Relaxed structures from a DFT study of an ordered monolayer of the thiol C7H8S (R-SH → RS* + ½ H2, R = benzyl) on bare W(110)

They can include metastable forms, forms that only their symmetry keeps from distorting, and reference structures, such as a clean host or a free molecule. Many lattices were held, and may come from another functional. Learned potentials proposed many of the starting structures, and made any amorphous part.

A slab (14 C, 14 H, 2 S and 24 W atoms), relaxed in rev-vdW-DF2 with the first 12 atoms held:
54
Lattice="0 7.7436 0 -5.4756 0 0 0 0 30" pbc="T T F"
W -4.563 1.291 1
W -1.825 1.291 1
W -2.738 3.872 1
W 0 3.872 1
W -3.65 6.453 1
W -0.913 6.453 1
W -2.738 0 3.235
W 0 0 3.235
W -3.65 2.581 3.235
W -0.913 2.581 3.235
W -4.563 5.162 3.235
W -1.825 5.162 3.235
W -4.567 1.289 5.491
W -1.826 1.296 5.488
W -5.466 3.855 5.475
W -2.74 3.869 5.503
W -0.915 6.45 5.492
W -3.651 6.451 5.484
W -1.791 5.163 7.627
W -0.049 0.018 7.68
W -3.673 2.643 7.728
W -0.874 2.551 7.731
W -4.562 5.16 7.699
W -2.726 7.714 7.676
S -4.135 6.81 9.507
S -2.244 2.582 9.756
H -1.559 4.909 10.116
C -2.131 4.183 10.744
H -5.261 0.78 10.773
H -3.149 4.569 10.892
H -0.523 6.916 11.082
C -5.052 7.478 11.055
H -5.162 3.006 11.176
H -2.585 0.788 11.626
C -1.446 3.918 12.05
C -0.197 3.277 12.108
C -4.277 7.37 12.323
C -3.038 0.271 12.479
C -2.076 4.28 13.249
H -3.036 4.799 13.213
C -5.092 2.975 13.34
H -0.315 6.186 13.31
H -4.132 2.458 13.375
C -4.839 6.709 13.424
C -2.409 0.303 13.723
H -1.461 0.835 13.835
C -0.261 3.326 14.53
C -1.488 3.989 14.481
C -4.211 6.746 14.671
C -3.001 7.425 14.828
H -1.998 4.28 15.404
H -5.274 3.081 15.491
H -4.677 6.24 15.521
H -2.512 7.464 15.805

A slab (14 C, 14 H, 2 S and 24 W atoms), relaxed in rev-vdW-DF2 with the first 12 atoms held:
54
Lattice="0 7.7436 0 -5.4756 0 0 0 0 30" pbc="T T F"
W -4.563 1.291 1
W -1.825 1.291 1
W -2.738 3.872 1
W 0 3.872 1
W -3.65 6.453 1
W -0.913 6.453 1
W -2.738 0 3.235
W 0 0 3.235
W -3.65 2.581 3.235
W -0.913 2.581 3.235
W -4.563 5.162 3.235
W -1.825 5.162 3.235
W -4.546 1.284 5.5
W -1.809 1.302 5.467
W -2.745 3.88 5.493
W -0.011 3.862 5.48
W -0.916 6.439 5.488
W -3.659 6.452 5.492
W -2.7 0.003 7.66
W -0.025 0.006 7.717
W -3.628 2.561 7.708
W -0.955 2.597 7.671
W -1.774 5.128 7.748
W -4.584 5.188 7.691
S -3.238 6.204 9.449
S -5.071 1.63 9.534
H -0.928 3.297 10.643
H -1.567 1.653 10.963
C -0.661 2.279 10.976
H -4.501 5.328 11.241
C -3.91 6.258 11.213
H -4.611 7.109 11.201
H -1.401 5.14 11.431
H -3.654 3.295 11.629
C -5.446 2.274 12.298
C -1.731 5.627 12.353
C -2.946 6.323 12.354
C -4.202 2.9 12.492
H -1.577 1.203 13.261
C -0.625 1.72 13.406
H -0.023 4.987 13.511
C -0.96 5.547 13.515
C -3.353 6.977 13.528
H -4.288 7.542 13.533
C -3.668 3.03 13.775
H -2.715 3.543 13.916
C -0.093 1.852 14.69
C -1.395 6.16 14.692
C -2.591 6.882 14.693
C -4.359 2.522 14.88
H -0.633 1.431 15.543
H -0.793 6.081 15.601
H -2.934 7.386 15.601
H -3.946 2.644 15.885

A slab (14 C, 14 H, 2 S and 24 W atoms), relaxed in rev-vdW-DF2 with the first 12 atoms held:
54
Lattice="-8.2133 0 0 -0.9126 -5.1624 0 0 0 30" pbc="T T F"
W -8.213 -3.872 1
W -5.476 -3.872 1
W -2.738 -3.872 1
W -6.388 -1.291 1
W -3.65 -1.291 1
W -0.913 -1.291 1
W -7.301 -2.581 3.235
W -4.563 -2.581 3.235
W -1.825 -2.581 3.235
W -5.476 0 3.235
W -2.738 0 3.235
W 0 0 3.235
W -8.211 -3.874 5.494
W -5.474 -3.877 5.481
W -2.731 -3.874 5.481
W -6.382 -1.29 5.484
W -3.647 -1.295 5.496
W -0.911 -1.297 5.476
W -7.282 -2.578 7.697
W -4.555 -2.596 7.696
W -1.821 -2.586 7.67
W -8.203 -0.007 7.693
W -5.464 -0.006 7.666
W -2.717 -0.002 7.703
S -8.673 -3.583 9.519
S -4.06 -1.005 9.533
H -6.278 -4.369 10.56
H -2.204 -2.32 10.748
H -6.1 -0.835 10.855
C -5.182 -0.231 10.92
C -1.58 -3.174 11.045
H -2.186 -4.093 11.06
H -4.25 -3.666 11.868
C -0.857 -2.919 12.316
C -4.551 -0.246 12.26
H -8.207 -4.892 12.469
H -1.597 -0.899 12.484
C -4.528 -4.421 12.61
C -8.313 -3.917 12.947
H -5.68 -1.947 12.977
C -1.001 -1.682 12.96
C -4.929 -1.191 13.224
C -3.987 -4.375 13.894
H -3.254 -3.604 14.144
C -7.739 -3.694 14.197
C -0.446 -1.464 14.221
C -4.401 -1.135 14.515
H -7.158 -4.486 14.673
H -0.589 -0.502 14.715
C -7.921 -2.47 14.845
C -3.474 -0.147 14.854
H -4.727 -1.863 15.262
H -7.485 -2.3 15.833
H -3.06 -0.107 15.865

A slab (14 C, 14 H, 2 S and 28 W atoms), relaxed in rev-vdW-DF2 with the first 14 atoms held:
58
Lattice="4.563 10.3248 0 -3.6504 2.5812 0 0 0 30" pbc="T T F"
W -1.825 1.291 1
W -2.738 3.872 1
W 0 3.872 1
W -0.913 6.453 1
W 1.825 6.453 1
W 0.913 9.034 1
W 3.65 9.034 1
W 0 0 3.235
W -0.913 2.581 3.235
W -1.825 5.162 3.235
W 0.913 5.162 3.235
W 0 7.744 3.235
W 2.738 7.744 3.235
W 1.825 10.325 3.235
W 1.82 6.467 5.449
W -2.733 3.883 5.485
W 0.001 3.872 5.494
W -0.912 6.458 5.509
W 0.91 9.028 5.497
W 3.649 9.038 5.49
W 2.73 11.613 5.478
W -0.942 2.573 7.679
W -1.845 5.168 7.717
W 0.914 5.205 7.698
W 0.009 7.732 7.653
W 2.696 7.739 7.706
W 1.81 10.317 7.673
W 4.544 10.333 7.697
S 0.388 3.64 9.485
S 0.467 11.314 9.521
H 2.599 10.976 10.694
H 1.829 6.074 10.907
H -1.381 6.019 10.989
H 1.43 9.637 11.038
C 1.579 10.725 11.025
C 1.196 3.451 11.23
H 0.859 2.47 11.593
C 1.214 5.893 11.797
H -2.168 2.828 11.869
C 0.802 4.584 12.104
C 1.167 11.42 12.261
H 1.146 7.973 12.352
C -2.895 2.375 12.553
C 0.825 6.96 12.606
H -0.155 9.846 12.927
C 0.241 10.841 13.144
C 0.005 4.377 13.24
H -0.326 3.364 13.485
C -3.306 3.05 13.701
C 0.049 6.742 13.748
H -2.893 4.036 13.927
C -0.355 5.443 14.065
C 3.472 8.941 14.286
H -0.255 7.583 14.377
C 3.978 10.213 14.569
H -0.962 5.262 14.956
H 2.742 8.479 14.956
H 3.646 10.751 15.459

A slab (14 C, 14 H, 2 S and 28 W atoms), relaxed in rev-vdW-DF2 with the first 14 atoms held:
58
Lattice="-9.1259 2.5812 0 -0.9126 -5.1624 0 0 0 30" pbc="T T F"
W -2.738 -3.872 1
W -9.126 -1.291 1
W -6.388 -1.291 1
W -3.65 -1.291 1
W -0.913 -1.291 1
W -7.301 1.291 1
W -4.563 1.291 1
W -7.301 -2.581 3.235
W -4.563 -2.581 3.235
W -1.825 -2.581 3.235
W -8.213 0 3.235
W -5.476 0 3.235
W -2.738 0 3.235
W 0 0 3.235
W -7.306 1.28 5.448
W -2.742 -3.875 5.497
W -5.475 -3.846 5.473
W -9.123 -1.305 5.502
W -6.391 -1.28 5.492
W -3.649 -1.282 5.494
W -0.908 -1.31 5.485
W -2.739 -0.013 7.648
W -10.025 -2.583 7.708
W -7.297 -2.617 7.673
W -4.506 -2.624 7.724
W -1.861 -2.571 7.69
W -5.495 0.001 7.675
W -8.229 0.055 7.721
S -5.953 -1.64 9.447
S -9.578 -0.908 9.54
H -4.441 0.929 10.428
H -1.497 -1.609 10.645
C -1.257 -2.595 11.069
H -2.171 -3.17 11.283
C -6.175 -1.753 11.322
C -5.007 -4.001 11.441
H -7.25 -1.988 11.402
H -8.301 1.699 11.35
H -6.017 -0.733 11.701
H -3.137 -0.749 11.689
C -5.31 -2.759 12.015
C -3.348 0.218 12.148
C -9.418 0.046 12.192
C -8.378 0.995 12.188
C -7.46 1.038 13.237
H -6.659 1.779 13.236
H -1.173 -4.186 13.266
C -4.844 -2.482 13.312
C -9.501 -0.861 13.261
C -2.902 0.492 13.443
H -5.075 -1.516 13.768
C -4.107 -3.432 14.022
H -2.332 -0.26 13.996
C -8.583 -0.813 14.31
C -7.559 0.138 14.302
H -3.756 -3.2 15.031
H -8.666 -1.525 15.136
H -6.84 0.183 15.124

A slab (14 C, 14 H, 2 S and 28 W atoms), relaxed in rev-vdW-DF2 with the first 14 atoms held:
58
Lattice="-9.1259 2.5812 0 -0.9126 -5.1624 0 0 0 30" pbc="T T F"
W -2.738 -3.872 1
W -9.126 -1.291 1
W -6.388 -1.291 1
W -3.65 -1.291 1
W -0.913 -1.291 1
W -7.301 1.291 1
W -4.563 1.291 1
W -7.301 -2.581 3.235
W -4.563 -2.581 3.235
W -1.825 -2.581 3.235
W -8.213 0 3.235
W -5.476 0 3.235
W -2.738 0 3.235
W 0 0 3.235
W -2.741 -3.876 5.494
W -9.128 -1.284 5.495
W -6.386 -1.292 5.496
W -3.645 -1.294 5.491
W -0.905 -1.3 5.494
W -7.287 1.302 5.474
W -4.563 1.275 5.462
W -7.28 -2.624 7.641
W -4.545 -2.594 7.677
W -1.82 -2.587 7.696
W -8.178 0.016 7.716
W -5.5 0.009 7.701
W -2.721 -0.005 7.673
W -9.116 2.57 7.692
S -9.49 -0.885 9.548
S -4.275 -1.081 9.557
H -4.494 -3.826 10.64
H -1.207 -1.438 10.563
H -6.289 -1.661 10.711
C -0.958 -2.383 11.071
C -5.345 -1.291 11.144
H -8.012 1.949 11.065
H -1.861 -2.894 11.428
H -5.497 -0.29 11.571
C -4.318 -3.527 11.678
C -8.019 1.312 11.955
C -4.699 -2.242 12.097
C -9.027 0.341 12.098
H -2.471 -0.234 12.209
C -2.773 0.757 12.557
H -7.195 -2.917 12.836
C -7.05 1.476 12.944
C -9.026 -0.474 13.243
H -0.675 -3.817 13.357
C -4.453 -1.87 13.427
H -4.748 -0.875 13.766
C -3.447 -4.026 13.881
C -7.07 0.674 14.089
C -8.056 -0.308 14.231
C -3.836 -2.757 14.314
H -2.045 0.441 14.57
H -6.315 0.815 14.867
H -8.073 -0.946 15.119
H -3.652 -2.449 15.347

A slab (7 C, 7 H, 1 S and 16 W atoms), relaxed in rev-vdW-DF2 with the first 8 atoms held:
31
Lattice="-5.4756 0 0 -0.9126 -5.1624 0 0 0 30" pbc="T T F"
W -5.476 -3.872 1
W -2.738 -3.872 1
W -3.65 -1.291 1
W -0.913 -1.291 1
W -4.563 -2.581 3.235
W -1.825 -2.581 3.235
W -2.738 0 3.235
W 0 0 3.235
W -5.476 -3.871 5.499
W -2.738 -3.871 5.488
W -3.647 -1.307 5.482
W -0.901 -1.281 5.476
W -4.601 -2.578 7.695
W -1.791 -2.564 7.705
W -5.441 -0.043 7.66
W -2.739 -0.011 7.696
S -3.137 -3.563 9.471
H -6.03 -3.968 10.374
H -4.148 -2.053 11.053
C -5.736 -4.416 11.33
C -3.653 -3.014 11.252
H -1.1 -0.503 11.463
H -2.699 -2.853 11.775
C -4.522 -4.02 11.918
C -0.169 -0.196 11.95
C -4.153 -4.595 13.145
C -5.274 -0.75 13.178
H -3.211 -4.299 13.615
H -0.44 -1.491 13.663
C -4.07 -0.362 13.775
H -3.773 -0.79 14.736

A slab (7 C, 7 H, 1 S and 16 W atoms), relaxed in rev-vdW-DF2 with the first 8 atoms held:
31
Lattice="5.4756 0 0 -1.8252 5.1624 0 0 0 30" pbc="T T F"
W 0.913 1.291 1
W 3.65 1.291 1
W 0 3.872 1
W 2.738 3.872 1
W 0 0 3.235
W 2.738 0 3.235
W -0.913 2.581 3.235
W 1.825 2.581 3.235
W 0.913 1.29 5.491
W 3.649 1.29 5.504
W 0.001 3.873 5.504
W 2.726 3.881 5.461
W 4.529 2.605 7.639
W 5.449 0.002 7.717
W 1.816 2.606 7.718
W 0.953 5.132 7.704
S 1.376 0.973 9.489
H 3.201 0.699 11.077
C 2.129 0.489 11.201
H 0.125 4.568 11.262
H 2.913 2.89 12.158
C 1.479 1.282 12.27
C 1.999 2.532 12.643
H 3.542 5.021 12.596
C 0.302 0.829 12.889
C 1.368 3.299 13.622
C -0.331 1.599 13.864
H 1.785 4.264 13.915
C 0.201 2.837 14.236
H 4.228 1.24 14.34
H -0.294 3.44 15

A slab (7 C, 7 H, 1 S and 16 W atoms), relaxed in rev-vdW-DF2 with the first 8 atoms held:
31
Lattice="-5.4756 0 0 -0.9126 -5.1624 0 0 0 30" pbc="T T F"
W -5.476 -3.872 1
W -2.738 -3.872 1
W -3.65 -1.291 1
W -0.913 -1.291 1
W -4.563 -2.581 3.235
W -1.825 -2.581 3.235
W -2.738 0 3.235
W 0 0 3.235
W -5.472 -3.887 5.483
W -2.727 -3.862 5.475
W -3.651 -1.289 5.49
W -0.913 -1.29 5.499
W -0.954 -5.158 7.694
W -3.619 -5.144 7.707
W -4.563 -2.591 7.7
W -1.792 -2.622 7.659
S -4.051 -0.975 9.475
H -1.515 -1.344 10.424
H -6.039 -4.59 10.981
C -4.604 -0.362 11.23
C -1.19 -1.783 11.373
H -2.916 -3.063 11.55
H -3.659 -0.147 11.749
C -5.443 -1.367 11.928
C -1.977 -2.74 12.013
C -5.033 -1.933 13.147
C -1.565 -3.288 13.231
H -4.085 -1.619 13.591
H -2.178 -4.043 13.731
C -5.829 -2.879 13.796
H -5.499 -3.302 14.748
